Relaxed crystal structures

ScPtSn (P-62m), relaxed in r2SCAN:
{"group": "P-62m", "cell": {"a": 7.383, "c": 3.723}, "sites": [["Sc", "3g", 0.6046, 0, 0.5], ["Sn", "3f", 0.2704, 0, 0], ["Pt", "2c", "1/3", "2/3", 0], ["Pt", "1b", 0, 0, 0.5]]}

CePtSn (P-62m), relaxed in r2SCAN:
{"group": "P-62m", "cell": {"a": 7.61, "c": 4.169}, "sites": [["Ce", "3g", 0.5862, 0, 0.5], ["Sn", "3f", 0.2504, 0, 0], ["Pt", "2c", "1/3", "2/3", 0], ["Pt", "1b", 0, 0, 0.5]]}
